Relaxed structures from a DFT study of Ir on Mo's site in free-standing monolayer 2H-MoSe2

They can include metastable forms and reference structures, such as a clean host or a free molecule. Learned potentials proposed many of the starting structures, and made any amorphous part.

A slab (IrMo35Se72, charge +1), relaxed in HSE06:
108
Lattice="19.6876 0 0 -9.8438 17.05 0 0 0 19" pbc="T T F"
Se 3.376 1.949 7.828
Se 9.861 1.898 7.847
Se 13.126 1.891 7.845
Se -1.619 4.699 7.844
Se 1.661 4.736 7.827
Se 8.225 4.748 7.848
Se 11.497 4.74 7.849
Se 3.283 7.578 7.846
Se 6.574 7.591 7.847
Se 9.854 7.587 7.849
Se 13.129 7.58 7.847
Se -1.655 10.411 7.849
Se 1.624 10.406 7.849
Se 4.905 10.406 7.847
Se 8.201 10.422 7.845
Se 3.248 13.241 7.844
Se 6.512 13.222 7.846
Se -6.584 13.298 7.844
Se -0.02 13.253 7.849
Se 8.06 16.02 7.798
Se -4.911 16.12 7.827
Se -1.64 16.104 7.846
Se 1.621 16.095 7.847
Se 4.863 16.079 7.846
Se 0.073 1.784 7.947
Se 6.607 1.904 7.85
Se 16.412 1.876 7.851
Se 14.774 4.724 7.852
Se 4.953 4.77 7.85
Se -3.281 7.561 7.854
Se -0.002 7.557 7.857
Se -4.936 10.428 7.853
Se 11.478 10.433 7.852
Se -3.3 13.27 7.857
Se 9.831 13.276 7.852
Se -8.262 16.222 7.947
Mo 6.575 -0.001 9.5
Mo 9.841 0.001 9.5
Mo 3.382 0.107 9.5
Mo -1.625 2.817 9.5
Mo 11.499 2.843 9.5
Mo 14.769 2.822 9.5
Mo 1.783 2.875 9.5
Mo 4.981 2.875 9.5
Mo 8.235 2.854 9.5
Mo 0.011 5.647 9.5
Mo -3.263 5.654 9.5
Mo 3.287 5.694 9.5
Mo 6.589 5.705 9.5
Mo 9.86 5.693 9.5
Mo 13.136 5.684 9.5
Mo -1.646 8.514 9.5
Mo 1.64 8.514 9.5
Mo 4.921 8.522 9.5
Mo 8.212 8.537 9.5
Mo 11.491 8.534 9.5
Mo 14.761 8.522 9.5
Mo 6.548 11.347 9.5
Mo -6.578 11.397 9.5
Mo -3.293 11.367 9.5
Mo -0.016 11.357 9.5
Mo 3.263 11.355 9.5
Mo 9.829 11.379 9.5
Mo -8.217 14.234 9.5
Mo -4.948 14.236 9.5
Mo -1.65 14.213 9.5
Mo 1.621 14.198 9.5
Mo 4.88 14.184 9.5
Mo 8.138 14.194 9.5
Ir 9.558 16.885 9.5
Mo 3.257 17.047 9.5
Mo 6.518 17 9.5
Se 0.073 1.784 11.053
Se 16.413 1.876 11.149
Se 14.774 4.724 11.148
Se -3.281 7.561 11.147
Se -0.002 7.557 11.144
Se -4.936 10.428 11.147
Se 11.478 10.433 11.148
Se -3.3 13.27 11.144
Se 9.831 13.276 11.148
Se -8.262 16.222 11.053
Se 3.376 1.949 11.173
Se 6.607 1.904 11.15
Se 9.861 1.898 11.153
Se 13.126 1.891 11.156
Se -1.619 4.699 11.156
Se 1.661 4.736 11.173
Se 8.225 4.748 11.153
Se 11.497 4.74 11.151
Se 4.953 4.77 11.15
Se 3.283 7.578 11.154
Se 6.574 7.591 11.153
Se 9.854 7.587 11.151
Se 13.129 7.58 11.153
Se -1.655 10.411 11.151
Se 1.624 10.406 11.151
Se 4.905 10.406 11.153
Se 8.201 10.422 11.155
Se 3.248 13.241 11.156
Se 6.512 13.222 11.154
Se -6.584 13.298 11.156
Se -0.02 13.253 11.151
Se 8.06 16.02 11.202
Se -4.911 16.12 11.173
Se -1.64 16.104 11.154
Se 1.621 16.095 11.153
Se 4.863 16.079 11.154

A slab (IrMo35Se72, charge +1, net moment 2 μB), relaxed in HSE06:
108
Lattice="19.6876 0 0 -9.8438 17.05 0 0 0 19" pbc="T T F"
Se 3.313 1.901 7.846
Se 6.578 1.9 7.848
Se 9.843 1.9 7.847
Se 13.109 1.9 7.848
Se 16.374 1.901 7.847
Se -1.638 4.737 7.829
Se 1.638 4.737 7.829
Se 4.929 4.747 7.85
Se 8.206 4.744 7.849
Se 11.481 4.743 7.849
Se 14.758 4.747 7.85
Se -3.283 7.575 7.849
Se 3.283 7.575 7.849
Se 6.566 7.584 7.847
Se 9.844 7.584 7.849
Se 13.122 7.583 7.847
Se -4.92 10.416 7.849
Se -1.639 10.413 7.848
Se 1.639 10.413 7.848
Se 4.92 10.416 7.849
Se 8.204 10.424 7.849
Se 11.484 10.424 7.849
Se -6.546 13.255 7.844
Se -3.271 13.254 7.85
Se 0 13.256 7.848
Se 3.271 13.254 7.849
Se 6.546 13.256 7.845
Se -4.88 16.09 7.832
Se -1.631 16.102 7.847
Se 1.63 16.102 7.847
Se 4.879 16.09 7.832
Se 0 1.783 7.95
Se 0 7.569 7.855
Se 9.844 13.268 7.852
Se -8.145 16.102 7.865
Se 8.146 16.103 7.866
Mo 3.372 0.012 9.5
Mo 6.577 -0.001 9.5
Mo 9.843 0.004 9.5
Mo 13.109 -0.001 9.5
Mo 16.314 0.012 9.5
Mo 8.21 2.848 9.5
Mo 11.477 2.848 9.5
Mo 1.693 2.878 9.5
Mo 4.942 2.853 9.5
Mo 14.745 2.853 9.5
Mo 17.994 2.878 9.5
Mo -3.277 5.68 9.5
Mo 0 5.662 9.5
Mo 3.276 5.68 9.5
Mo 6.567 5.693 9.5
Mo 9.844 5.691 9.5
Mo 13.12 5.692 9.5
Mo -1.644 8.52 9.5
Mo 1.643 8.52 9.5
Mo 4.924 8.524 9.5
Mo 8.204 8.532 9.5
Mo 11.483 8.531 9.5
Mo 14.763 8.524 9.5
Mo -6.56 11.368 9.5
Mo -3.278 11.361 9.5
Mo 0 11.361 9.5
Mo 3.278 11.361 9.5
Mo 6.56 11.368 9.5
Mo 9.844 11.374 9.5
Mo -8.175 14.201 9.5
Mo -4.91 14.207 9.5
Mo -1.635 14.207 9.5
Mo 1.634 14.207 9.5
Mo 4.909 14.207 9.5
Mo 8.176 14.202 9.5
Ir 9.846 16.847 9.5
Se 0 1.784 11.051
Se 0 7.569 11.145
Se 9.844 13.268 11.148
Se -8.145 16.102 11.135
Se 8.146 16.103 11.134
Se 3.313 1.901 11.154
Se 6.578 1.9 11.152
Se 9.844 1.9 11.153
Se 13.109 1.9 11.152
Se 16.374 1.901 11.153
Se -1.638 4.737 11.171
Se 1.638 4.737 11.171
Se 4.929 4.747 11.151
Se 8.206 4.744 11.151
Se 11.481 4.743 11.151
Se 14.758 4.747 11.15
Se -3.283 7.575 11.151
Se 3.283 7.575 11.151
Se 6.566 7.584 11.153
Se 9.844 7.584 11.151
Se 13.122 7.583 11.153
Se -4.92 10.416 11.151
Se -1.639 10.413 11.152
Se 1.639 10.413 11.152
Se 4.919 10.416 11.151
Se 8.204 10.424 11.151
Se 11.484 10.424 11.151
Se -6.546 13.255 11.156
Se -3.271 13.254 11.15
Se 0 13.256 11.152
Se 3.271 13.254 11.151
Se 6.546 13.256 11.156
Se -4.88 16.09 11.168
Se -1.631 16.102 11.153
Se 1.63 16.102 11.153
Se 4.879 16.09 11.168

A slab (IrMo35Se72, charge +1), relaxed in HSE06:
108
Lattice="19.6876 0 0 -9.8438 17.05 0 0 0 19" pbc="T T F"
Se 3.313 1.899 7.847
Se 6.578 1.9 7.849
Se 9.844 1.899 7.847
Se 13.11 1.9 7.849
Se 16.375 1.899 7.847
Se -1.637 4.738 7.828
Se 1.638 4.738 7.828
Se 4.929 4.747 7.85
Se 8.207 4.743 7.849
Se 11.482 4.743 7.849
Se 14.759 4.747 7.85
Se -3.282 7.575 7.849
Se 3.283 7.575 7.849
Se 6.566 7.583 7.847
Se 9.844 7.584 7.849
Se 13.122 7.583 7.847
Se -4.919 10.416 7.849
Se -1.638 10.413 7.848
Se 1.639 10.413 7.848
Se 4.92 10.416 7.849
Se 8.204 10.424 7.849
Se 11.484 10.423 7.849
Se -6.545 13.254 7.844
Se -3.271 13.254 7.85
Se 0 13.255 7.848
Se 3.271 13.254 7.85
Se 6.546 13.255 7.845
Se -4.879 16.089 7.832
Se -1.63 16.102 7.847
Se 1.63 16.102 7.847
Se 4.88 16.089 7.832
Se 0 7.569 7.855
Se 9.844 13.268 7.852
Se -8.143 16.101 7.864
Se 8.145 16.102 7.866
Se 0 1.78 7.952
Mo 3.373 0.01 9.5
Mo 6.578 -0.002 9.5
Mo 9.844 0.004 9.5
Mo 13.11 -0.001 9.5
Mo 16.314 0.01 9.5
Mo 8.211 2.848 9.5
Mo 11.478 2.848 9.5
Mo 1.694 2.881 9.5
Mo 4.942 2.853 9.5
Mo 14.746 2.853 9.5
Mo 17.994 2.881 9.5
Mo -3.276 5.681 9.5
Mo 0 5.663 9.5
Mo 3.277 5.681 9.5
Mo 6.567 5.692 9.5
Mo 9.844 5.691 9.5
Mo 13.121 5.692 9.5
Mo -1.643 8.521 9.5
Mo 1.644 8.521 9.5
Mo 4.924 8.524 9.5
Mo 8.204 8.531 9.5
Mo 11.484 8.531 9.5
Mo 14.764 8.524 9.5
Mo -6.559 11.368 9.5
Mo -3.277 11.361 9.5
Mo 0 11.361 9.5
Mo 3.278 11.361 9.5
Mo 6.56 11.368 9.5
Mo 9.844 11.373 9.5
Mo -8.175 14.2 9.5
Mo -4.909 14.207 9.5
Mo -1.634 14.207 9.5
Mo 1.635 14.207 9.5
Mo 4.91 14.207 9.5
Mo 8.177 14.2 9.5
Ir 9.846 16.841 9.5
Se 0 1.78 11.048
Se 0 7.569 11.145
Se 9.844 13.267 11.149
Se -8.143 16.101 11.136
Se 8.146 16.102 11.135
Se 3.314 1.899 11.153
Se 6.578 1.9 11.151
Se 9.844 1.9 11.153
Se 13.11 1.9 11.152
Se 16.375 1.899 11.153
Se -1.637 4.738 11.172
Se 1.638 4.738 11.172
Se 4.929 4.747 11.15
Se 8.207 4.743 11.151
Se 11.482 4.743 11.151
Se 14.759 4.747 11.151
Se -3.282 7.575 11.151
Se 3.283 7.575 11.151
Se 6.566 7.583 11.153
Se 9.844 7.584 11.152
Se 13.122 7.583 11.153
Se -4.919 10.416 11.151
Se -1.638 10.413 11.152
Se 1.639 10.413 11.152
Se 4.92 10.416 11.151
Se 8.204 10.423 11.151
Se 11.484 10.423 11.151
Se -6.545 13.254 11.156
Se -3.271 13.254 11.151
Se 0 13.255 11.152
Se 3.271 13.254 11.151
Se 6.546 13.255 11.156
Se -4.879 16.089 11.168
Se -1.63 16.102 11.153
Se 1.63 16.102 11.153
Se 4.88 16.089 11.168

A slab (IrMo35Se72, net moment 1 μB), relaxed in HSE06:
108
Lattice="19.6876 0 0 -9.8438 17.05 0 0 0 19" pbc="T T F"
Se 3.349 1.934 7.835
Se 9.858 1.897 7.848
Se 13.13 1.893 7.847
Se 1.645 4.735 7.83
Se 8.217 4.743 7.849
Se -1.626 4.754 7.815
Se 3.279 7.577 7.847
Se 6.57 7.584 7.849
Se 13.13 7.581 7.848
Se -1.647 10.419 7.847
Se 1.629 10.413 7.848
Se 4.907 10.404 7.848
Se 8.202 10.417 7.847
Se 3.253 13.242 7.844
Se 6.522 13.223 7.85
Se -6.565 13.28 7.84
Se -0.011 13.256 7.848
Se 8.062 16.017 7.798
Se -4.897 16.108 7.823
Se -1.633 16.103 7.846
Se 1.626 16.096 7.848
Se 4.867 16.075 7.843
Se 6.595 1.899 7.853
Se 16.415 1.871 7.865
Se 11.496 4.738 7.851
Se 14.778 4.733 7.854
Se 4.939 4.761 7.852
Se -3.282 7.581 7.851
Se 0.001 7.574 7.857
Se 9.852 7.582 7.85
Se -4.927 10.428 7.851
Se 11.484 10.427 7.854
Se -3.288 13.267 7.856
Se 9.843 13.265 7.854
Se -8.232 16.185 7.938
Se 0.025 1.751 7.98
Mo 9.844 0 9.5
Mo 3.4 0.078 9.5
Mo 8.228 2.849 9.5
Mo 11.496 2.841 9.5
Mo 14.768 2.835 9.5
Mo -1.654 2.922 9.5
Mo 1.753 2.877 9.5
Mo 4.964 2.867 9.5
Mo -3.263 5.684 9.5
Mo 0.003 5.668 9.5
Mo 3.275 5.693 9.5
Mo 6.58 5.697 9.5
Mo 9.856 5.688 9.5
Mo 13.136 5.687 9.5
Mo -4.925 8.531 9.5
Mo -1.644 8.529 9.5
Mo 1.643 8.525 9.5
Mo 4.919 8.519 9.5
Mo 8.209 8.53 9.5
Mo 11.491 8.529 9.5
Mo 6.548 11.343 9.5
Mo -6.564 11.387 9.5
Mo -3.285 11.368 9.5
Mo -0.009 11.363 9.5
Mo 3.267 11.356 9.5
Mo 9.835 11.37 9.5
Mo -8.19 14.204 9.5
Mo -4.933 14.226 9.5
Mo -1.641 14.213 9.5
Mo 1.626 14.2 9.5
Mo 4.883 14.185 9.5
Mo 8.155 14.177 9.5
Ir 9.617 16.803 9.5
Mo -3.265 17.041 9.5
Mo 3.262 17.044 9.5
Mo 6.504 16.992 9.5
Se 0.025 1.751 11.019
Se 6.595 1.899 11.147
Se 16.415 1.871 11.135
Se 11.496 4.738 11.148
Se 14.778 4.734 11.145
Se 4.939 4.761 11.147
Se -3.282 7.581 11.148
Se 0.001 7.573 11.143
Se 9.852 7.582 11.15
Se -4.927 10.428 11.149
Se 11.484 10.427 11.146
Se -3.288 13.267 11.144
Se 9.843 13.265 11.147
Se -8.232 16.185 11.062
Se 3.349 1.934 11.165
Se 9.858 1.897 11.151
Se 13.13 1.893 11.152
Se 1.645 4.735 11.169
Se 8.217 4.743 11.15
Se -1.626 4.754 11.185
Se 3.279 7.577 11.153
Se 6.569 7.584 11.151
Se 13.13 7.58 11.151
Se -1.647 10.419 11.152
Se 1.629 10.413 11.152
Se 4.907 10.404 11.152
Se 8.202 10.417 11.153
Se 3.253 13.242 11.156
Se 6.522 13.223 11.15
Se -6.564 13.28 11.16
Se -0.011 13.256 11.152
Se 8.062 16.018 11.202
Se -4.897 16.108 11.176
Se -1.633 16.103 11.154
Se 1.626 16.096 11.152
Se 4.867 16.075 11.156

A slab (IrMo35Se72, net moment 1 μB), relaxed in HSE06:
108
Lattice="19.6876 0 0 -9.8438 17.05 0 0 0 19" pbc="T T F"
Se 0.082 1.955 7.747
Se 3.375 1.937 7.781
Se 6.608 1.901 7.813
Se 9.866 1.894 7.813
Se 13.138 1.882 7.812
Se 16.433 1.85 7.821
Se -1.619 4.716 7.792
Se 8.228 4.746 7.813
Se 11.502 4.735 7.814
Se 14.781 4.715 7.813
Se 1.673 4.77 7.769
Se 4.956 4.77 7.807
Se -3.281 7.568 7.811
Se -0.001 7.574 7.809
Se 3.286 7.59 7.807
Se 6.576 7.593 7.817
Se 9.855 7.587 7.82
Se 13.13 7.579 7.813
Se -4.939 10.433 7.82
Se -1.656 10.418 7.812
Se 1.625 10.414 7.815
Se 4.905 10.408 7.823
Se 8.201 10.425 7.829
Se 11.474 10.437 7.827
Se 3.251 13.241 7.822
Se 6.512 13.217 7.835
Se -6.6 13.308 7.823
Se -3.303 13.272 7.823
Se -0.019 13.255 7.817
Se 8.096 16.01 7.826
Se -4.91 16.117 7.798
Se -1.638 16.102 7.812
Se 1.627 16.091 7.816
Se 4.881 16.068 7.835
Se 9.815 13.283 7.857
Se -8.272 16.249 7.926
Mo -1.602 2.823 9.433
Mo 1.772 2.895 9.417
Mo 0.016 5.666 9.444
Mo 3.382 0.1 9.466
Mo 11.507 2.839 9.464
Mo 14.785 2.815 9.462
Mo 4.978 2.876 9.455
Mo 8.237 2.851 9.463
Mo -3.261 5.662 9.455
Mo 3.292 5.706 9.455
Mo 6.59 5.702 9.462
Mo 9.865 5.688 9.465
Mo 13.143 5.679 9.461
Mo -4.923 8.524 9.462
Mo -1.645 8.52 9.459
Mo 1.639 8.52 9.461
Mo 4.92 8.521 9.469
Mo 8.212 8.532 9.473
Mo 11.495 8.531 9.469
Mo 6.54 11.338 9.484
Mo -6.577 11.395 9.471
Mo -3.293 11.369 9.465
Mo -0.017 11.359 9.466
Mo 3.259 11.353 9.474
Mo 9.831 11.372 9.486
Mo -8.216 14.248 9.488
Mo -4.945 14.233 9.47
Mo -1.65 14.212 9.466
Mo 1.62 14.197 9.471
Mo 4.877 14.171 9.488
Mo 8.109 14.169 9.518
Mo -3.266 17.048 9.465
Mo 0.001 17.048 9.466
Mo 3.259 17.043 9.471
Mo 6.534 16.986 9.491
Ir 9.568 16.73 9.584
Se 0.086 1.766 10.943
Se 6.6 1.906 11.109
Se 9.864 1.896 11.115
Se 13.14 1.89 11.119
Se 16.448 1.882 11.105
Se 3.351 1.958 11.114
Se -1.609 4.699 11.095
Se 1.662 4.738 11.108
Se 8.226 4.744 11.114
Se 11.505 4.736 11.113
Se 14.787 4.719 11.105
Se 4.949 4.767 11.107
Se -3.276 7.561 11.105
Se -0.002 7.559 11.101
Se 3.278 7.577 11.117
Se 6.572 7.583 11.119
Se 9.858 7.58 11.118
Se 13.136 7.574 11.115
Se -4.933 10.426 11.112
Se -1.656 10.411 11.114
Se 1.617 10.404 11.119
Se 4.895 10.395 11.129
Se 8.2 10.411 11.134
Se 11.486 10.426 11.122
Se 3.236 13.236 11.134
Se -6.58 13.292 11.127
Se -3.3 13.269 11.111
Se -0.024 13.252 11.119
Se 9.832 13.265 11.139
Se -4.906 16.123 11.138
Se -1.638 16.104 11.119
Se 1.62 16.094 11.122
Se 4.86 16.078 11.131
Se -8.219 16.191 11.077
Se 6.488 13.195 11.157
Se 8.01 15.983 11.253

A slab (IrMo35Se72, net moment 3 μB), relaxed in HSE06:
108
Lattice="19.6876 0 0 -9.8438 17.05 0 0 0 19" pbc="T T F"
Se 3.293 1.9 7.849
Se 6.57 1.894 7.849
Se 9.845 1.894 7.848
Se 4.925 4.742 7.848
Se 8.205 4.736 7.849
Se 11.485 4.736 7.85
Se -1.641 4.763 7.832
Se 1.641 4.762 7.832
Se -3.282 7.583 7.848
Se 0 7.587 7.849
Se 3.283 7.584 7.847
Se 6.563 7.577 7.847
Se 9.845 7.576 7.849
Se 13.125 7.577 7.848
Se -4.917 10.415 7.848
Se -1.638 10.42 7.846
Se 1.639 10.421 7.846
Se 4.918 10.415 7.847
Se 8.199 10.414 7.85
Se 11.488 10.414 7.85
Se -6.54 13.247 7.834
Se 6.54 13.247 7.833
Se -3.272 13.256 7.85
Se 0.001 13.259 7.847
Se -4.898 16.089 7.833
Se -1.634 16.1 7.848
Se 1.635 16.101 7.849
Se 4.898 16.089 7.834
Se -0.001 1.902 7.893
Se 13.12 1.893 7.851
Se 16.397 1.899 7.853
Se 14.764 4.741 7.85
Se 9.844 13.249 7.851
Se 3.273 13.256 7.851
Se -8.194 16.097 7.891
Se 8.195 16.099 7.894
Mo 3.353 0.005 9.498
Mo 9.844 0 9.499
Mo 16.332 0.001 9.501
Mo 4.933 2.848 9.498
Mo 8.207 2.841 9.498
Mo 11.482 2.841 9.5
Mo 14.756 2.847 9.5
Mo 1.682 2.901 9.498
Mo 18.009 2.904 9.5
Mo -3.278 5.693 9.499
Mo 0 5.693 9.499
Mo 3.28 5.693 9.498
Mo 6.565 5.686 9.498
Mo 9.844 5.683 9.499
Mo 13.124 5.686 9.499
Mo -4.922 8.525 9.499
Mo -1.642 8.53 9.499
Mo 1.643 8.53 9.498
Mo 4.922 8.525 9.498
Mo 8.202 8.522 9.498
Mo 11.487 8.522 9.499
Mo -6.552 11.363 9.499
Mo -3.277 11.362 9.499
Mo 0 11.366 9.499
Mo 3.278 11.362 9.499
Mo 6.553 11.363 9.499
Mo 9.844 11.354 9.499
Mo 8.171 14.142 9.5
Mo 11.516 14.144 9.499
Mo -4.913 14.203 9.499
Mo -1.635 14.207 9.499
Mo 1.635 14.207 9.5
Mo 4.914 14.203 9.5
Ir -9.84 17.048 9.501
Mo -3.273 17.043 9.499
Mo 3.274 17.042 9.501
Se 0 1.902 11.105
Se 3.293 1.901 11.147
Se 6.57 1.894 11.148
Se 13.119 1.894 11.15
Se 16.398 1.9 11.148
Se 4.925 4.742 11.147
Se 8.204 4.736 11.148
Se 11.484 4.736 11.149
Se 14.764 4.742 11.149
Se 0.001 7.587 11.148
Se 3.283 7.583 11.149
Se 6.563 7.577 11.149
Se 9.844 7.576 11.148
Se 8.199 10.413 11.148
Se 11.488 10.413 11.148
Se 9.845 13.248 11.148
Se -3.273 13.256 11.148
Se 3.273 13.255 11.149
Se -8.193 16.098 11.107
Se 8.197 16.099 11.106
Se 9.844 1.895 11.15
Se -1.64 4.764 11.166
Se 1.642 4.762 11.164
Se -3.282 7.584 11.15
Se 13.125 7.577 11.15
Se -4.917 10.415 11.15
Se -1.638 10.42 11.151
Se 1.639 10.42 11.151
Se 4.918 10.414 11.15
Se -6.539 13.247 11.164
Se 6.54 13.246 11.166
Se 0 13.258 11.152
Se -4.898 16.09 11.164
Se -1.635 16.101 11.15
Se 1.635 16.1 11.151
Se 4.898 16.088 11.168

A slab (IrMo35Se72, charge -1), relaxed in r2SCAN+rVV10:
108
Lattice="19.822 0 0 -9.911 17.1663 0 0 0 19" pbc="T T F"
Se -7.987 16.074 7.578
Se -4.808 16.166 7.741
Se -0.06 1.942 7.753
Se 3.335 1.903 7.758
Se 6.642 1.91 7.79
Se 9.924 1.91 7.831
Se -1.685 4.771 7.803
Se 1.646 4.766 7.783
Se 4.963 4.781 7.802
Se 8.267 4.786 7.827
Se 11.558 4.782 7.846
Se -3.311 7.624 7.835
Se -0.002 7.613 7.827
Se 3.307 7.627 7.825
Se 13.203 7.644 7.847
Se 6.615 7.653 7.836
Se 9.908 7.655 7.846
Se -4.943 10.473 7.829
Se -1.634 10.467 7.827
Se 1.665 10.481 7.836
Se 11.544 10.522 7.846
Se -6.555 13.304 7.808
Se -3.247 13.311 7.799
Se 0.031 13.33 7.83
Se -1.591 16.194 7.806
Se 1.666 16.199 7.841
Se 13.191 1.903 7.864
Se 16.435 1.876 7.874
Se 14.845 4.772 7.857
Se 4.962 10.506 7.851
Se 8.264 10.534 7.865
Se 3.319 13.354 7.867
Se 6.619 13.41 7.921
Se 9.847 13.442 7.894
Se 4.962 16.218 7.91
Se 8.384 16.369 8.152
Ir 0.601 0.081 9.209
Mo 1.619 2.847 9.403
Mo 4.972 2.854 9.428
Mo -8.184 14.348 9.433
Mo -4.884 14.289 9.44
Mo -6.48 17.081 9.364
Mo -3.249 17.157 9.444
Mo 8.261 2.865 9.471
Mo 11.545 2.873 9.505
Mo 14.822 2.873 9.528
Mo 18.044 2.893 9.476
Mo -3.302 5.729 9.496
Mo -0.004 5.689 9.465
Mo 3.294 5.7 9.462
Mo 6.604 5.73 9.476
Mo 9.906 5.74 9.496
Mo 13.199 5.743 9.506
Mo -4.952 8.584 9.497
Mo -1.651 8.568 9.487
Mo 1.652 8.566 9.484
Mo 4.953 8.58 9.492
Mo 8.26 8.606 9.504
Mo 11.557 8.611 9.503
Mo -6.59 11.434 9.486
Mo -3.283 11.427 9.48
Mo 0.009 11.425 9.49
Mo 3.299 11.434 9.509
Mo 6.598 11.452 9.525
Mo 9.92 11.495 9.519
Mo -1.626 14.286 9.472
Mo 1.649 14.295 9.507
Mo 0.012 17.16 9.486
Mo 3.265 17.156 9.527
Mo 16.418 0.049 9.636
Mo 4.929 14.307 9.564
Mo 8.207 14.361 9.648
Se -0.087 1.713 10.945
Se 3.301 1.861 11.034
Se 6.602 1.901 11.105
Se 9.892 1.908 11.144
Se 1.639 4.694 11.106
Se 4.946 4.741 11.11
Se 8.247 4.771 11.136
Se 0.004 7.593 11.129
Se 3.297 7.596 11.134
Se 6.604 7.628 11.147
Se -4.939 10.492 11.147
Se -1.642 10.471 11.144
Se -3.274 13.337 11.128
Se -0.002 13.331 11.149
Se -6.557 13.365 11.1
Se -8.139 16.214 11.052
Se -4.886 16.197 11.093
Se -1.636 16.201 11.128
Se 13.172 1.915 11.179
Se 16.467 1.968 11.216
Se -1.649 4.761 11.151
Se 11.547 4.785 11.159
Se 14.851 4.799 11.163
Se -3.3 7.628 11.153
Se 9.907 7.647 11.157
Se 13.208 7.651 11.159
Se 1.647 10.462 11.152
Se 4.946 10.474 11.166
Se 8.271 10.516 11.168
Se 11.572 10.522 11.161
Se 3.272 13.328 11.186
Se 6.56 13.326 11.227
Se 9.959 13.435 11.172
Se 1.623 16.201 11.171
Se 4.865 16.21 11.24
Se 8.013 16.146 11.422

A slab (IrMo35Se72, charge -1), relaxed in r2SCAN+rVV10:
108
Lattice="19.822 0 0 -9.911 17.1663 0 0 0 19" pbc="T T F"
Se 6.59 1.896 7.847
Se 9.897 1.901 7.844
Se 13.193 1.902 7.846
Se 16.476 1.945 7.834
Se -1.67 4.833 7.811
Se 1.639 4.787 7.838
Se 4.938 4.758 7.847
Se 8.245 4.759 7.846
Se 11.551 4.765 7.845
Se 14.853 4.786 7.847
Se -3.306 7.649 7.839
Se 0.001 7.647 7.846
Se 3.3 7.635 7.843
Se 6.596 7.619 7.844
Se 9.902 7.621 7.845
Se 13.211 7.627 7.843
Se -4.939 10.478 7.839
Se -1.641 10.496 7.841
Se 1.659 10.499 7.841
Se 4.958 10.495 7.843
Se 8.245 10.473 7.846
Se 11.572 10.469 7.848
Se -6.56 13.302 7.812
Se -3.287 13.342 7.846
Se 9.923 13.295 7.834
Se 0.012 13.353 7.841
Se 6.623 13.366 7.823
Se -4.944 16.191 7.838
Se -1.648 16.206 7.843
Se 1.657 16.211 7.842
Se 4.976 16.218 7.823
Se 3.276 1.89 7.853
Se -0.069 1.988 7.862
Se 3.323 13.362 7.852
Se -8.224 16.112 7.863
Se 8.441 16.317 8.006
Mo 16.456 0.068 9.498
Ir 0.317 0.183 9.499
Mo 4.934 2.848 9.501
Mo 1.624 2.903 9.5
Mo 8.243 2.851 9.501
Mo 11.544 2.857 9.5
Mo 14.834 2.874 9.499
Mo 18.042 2.988 9.499
Mo -0.013 5.74 9.5
Mo 3.291 5.729 9.501
Mo 6.591 5.712 9.501
Mo 9.898 5.714 9.5
Mo 13.201 5.727 9.5
Mo -3.302 5.756 9.5
Mo -4.954 8.584 9.5
Mo -1.653 8.597 9.5
Mo 1.655 8.596 9.5
Mo 4.951 8.584 9.5
Mo 8.246 8.568 9.5
Mo 11.561 8.568 9.5
Mo -6.576 11.428 9.5
Mo -3.292 11.435 9.501
Mo 0.009 11.449 9.5
Mo 3.31 11.446 9.5
Mo 9.906 11.409 9.5
Mo 6.598 11.457 9.499
Mo 11.609 14.13 9.5
Mo 8.287 14.216 9.498
Mo -4.946 14.284 9.501
Mo -1.639 14.301 9.5
Mo 1.657 14.309 9.499
Mo 4.988 14.323 9.498
Mo -6.583 17.12 9.5
Mo -3.303 17.151 9.501
Mo -0.001 17.161 9.5
Mo 3.311 17.151 9.499
Se 8.44 16.317 10.99
Se 3.275 1.89 11.148
Se -0.07 1.987 11.136
Se 3.324 13.362 11.146
Se -8.225 16.112 11.136
Se 6.59 1.896 11.155
Se 9.898 1.901 11.157
Se 13.194 1.902 11.153
Se 16.476 1.944 11.164
Se -1.671 4.833 11.188
Se 1.639 4.787 11.163
Se 4.938 4.758 11.155
Se 8.245 4.76 11.156
Se 11.552 4.764 11.155
Se 14.853 4.785 11.152
Se -3.306 7.648 11.162
Se 0.001 7.647 11.155
Se 3.3 7.635 11.158
Se 6.596 7.62 11.157
Se 9.902 7.621 11.156
Se 13.211 7.627 11.158
Se -4.939 10.478 11.162
Se -1.64 10.496 11.16
Se 1.66 10.5 11.159
Se 4.958 10.495 11.157
Se 8.244 10.474 11.153
Se 11.572 10.47 11.153
Se -6.561 13.302 11.189
Se -3.287 13.342 11.155
Se 9.922 13.296 11.164
Se 0.013 13.353 11.159
Se 6.623 13.367 11.174
Se -4.945 16.191 11.163
Se -1.647 16.206 11.158
Se 1.658 16.211 11.157
Se 4.977 16.218 11.174
